Relaxed point defects in V6O13 (C2/m)

Each is one defect in a periodic cell, named by the atoms that it adds and removes. Nearby atoms may have rearranged, and its site needn't be the most stable one. Unless it was free, the lattice is the bulk crystal's, which may come from another functional.

One O vacancy (O64V30, net moment 22 μB), relaxed in r2SCAN:
94
Lattice="-1.897 0 9.9514 5.9328 -9.1391 0.0035 0 18.2783 0" pbc="T T T"
V 4.189 -5.478 0.012
V 4.209 -1.824 0.029
O 3.778 0 0.047
V 4.209 1.824 0.029
O 2.147 5.493 0.031
V 4.189 5.478 0.012
O 0.011 7.323 0.02
O 0.011 10.955 0.02
O 2.147 12.786 0.031
V 1.751 0 0.284
O 4.257 9.139 1.852
O 4.234 -5.477 1.963
O 4.2 -1.856 1.96
O 1.666 0 2.027
O 4.2 1.856 1.96
O 1.712 3.609 1.976
O 4.234 5.477 1.963
O 1.725 7.306 1.971
O 1.725 10.973 1.971
O 1.712 14.669 1.976
V 4.063 9.139 3.467
V 4.205 -5.498 3.609
V 1.8 -3.644 3.611
V 4.209 -1.865 3.611
V 4.209 1.865 3.611
V 1.8 3.644 3.611
V 4.205 5.498 3.609
V 1.789 7.28 3.607
V 1.789 10.999 3.607
V 1.925 0 3.738
O 3.767 -3.677 3.85
O 3.815 0 3.816
O 3.767 3.677 3.85
O 3.749 7.293 3.833
O 3.749 10.986 3.833
O 2.162 5.464 4.038
O 2.165 9.139 4.024
O 2.162 12.814 4.038
O 2.201 -1.846 4.079
O -0.061 0 4.096
O 2.201 1.846 4.079
O -0.036 3.606 4.101
O -0.027 7.278 4.05
O -0.027 11 4.05
O -0.036 14.673 4.101
V -0.184 0 5.838
O 1.924 0 5.817
O 4.032 -5.485 5.91
O 4.071 -1.851 5.899
O 4.071 1.851 5.899
O 4.032 5.485 5.91
O 1.839 7.292 5.894
O 1.839 10.986 5.894
O 1.828 -3.634 5.957
O 1.828 3.634 5.957
O 4.072 9.139 5.968
O 0.256 5.477 6.117
O 0.241 9.139 6.092
O 0.256 12.801 6.117
O 0.247 -1.719 6.291
O 0.247 1.719 6.291
V 2.236 5.476 6.343
V 2.168 9.139 6.299
V 2.236 12.802 6.343
V 2.247 -1.821 6.379
V 2.247 1.821 6.379
V -0.171 3.656 6.367
V -0.171 7.294 6.352
V -0.171 10.984 6.352
V -0.171 14.622 6.367
O 2.272 9.139 7.94
O 2.307 -5.48 7.976
O 2.366 -1.771 8.006
O 2.366 1.771 8.006
O -0.186 3.678 8.011
O 2.307 5.48 7.976
O -0.179 7.307 7.997
O -0.179 10.972 7.997
O -0.186 14.6 8.011
O -1.799 0 9.792
V 2.297 9.139 9.844
O 1.883 -3.635 9.933
O 0.233 -1.76 9.893
O 0.233 1.76 9.893
O 1.883 3.635 9.933
V -0.146 3.651 9.938
V -0.131 7.307 9.946
O 1.933 7.314 9.911
O 0.271 9.139 9.949
V -0.131 10.971 9.946
O 1.933 10.964 9.911
V -0.146 14.627 9.938
O 4.035 -5.47 9.953
O 4.035 5.47 9.953
